Relaxed point defects in IrRu3Si4 (R3)

Each is one defect in a periodic cell, named by the atoms that it adds and removes. Nearby atoms may have rearranged, and its site needn't be the most stable one. Unless it was free, the lattice is the bulk crystal's, which may come from another functional.

One interstitial H atom (HIr4Ru12Si16, net moment 4.6 μB), relaxed in r2SCAN with the lattice free:
33
Lattice="6.6917 -3.8635 2.7381 13.3834 0 0 6.6917 3.8635 5.4762" pbc="T T T"
Si 8.967 -0.638 0.488
Ir 6.717 0.033 1.052
Ir 13.342 0.009 1.052
H 16.728 -1.93 1.646
Ru 10.904 -3.371 2.389
Ru 8.34 -1.971 2.384
Ru 15.05 -1.916 2.384
Ru 4.196 -0.484 2.384
Ru 10.836 -0.452 2.393
Si 12.775 -1.559 3.225
Si 19.489 -1.571 3.226
Si 8.359 0.277 3.205
Si 15.036 0.282 3.226
Si 5.642 1.307 3.225
Si 12.309 1.31 3.205
Ir 10.036 1.933 3.823
Ir 16.741 1.895 3.79
Si 10.033 -1.938 4.112
Si 16.728 -1.93 4.157
Ru 14.262 -1.43 5.131
Ru 20.957 -1.447 5.122
Ru 11.7 -0.029 5.127
Ru 18.394 -0.045 5.131
Ru 7.504 1.473 5.127
Ru 14.194 1.491 5.122
Si 9.423 0.266 5.87
Si 16.131 0.35 5.943
Si 11.787 2.236 5.87
Si 8.899 3.298 5.87
Si 18.382 2.188 5.963
Si 13.377 0.008 6.85
Si 20.082 0.003 6.85
Ru 24.246 0.473 7.86
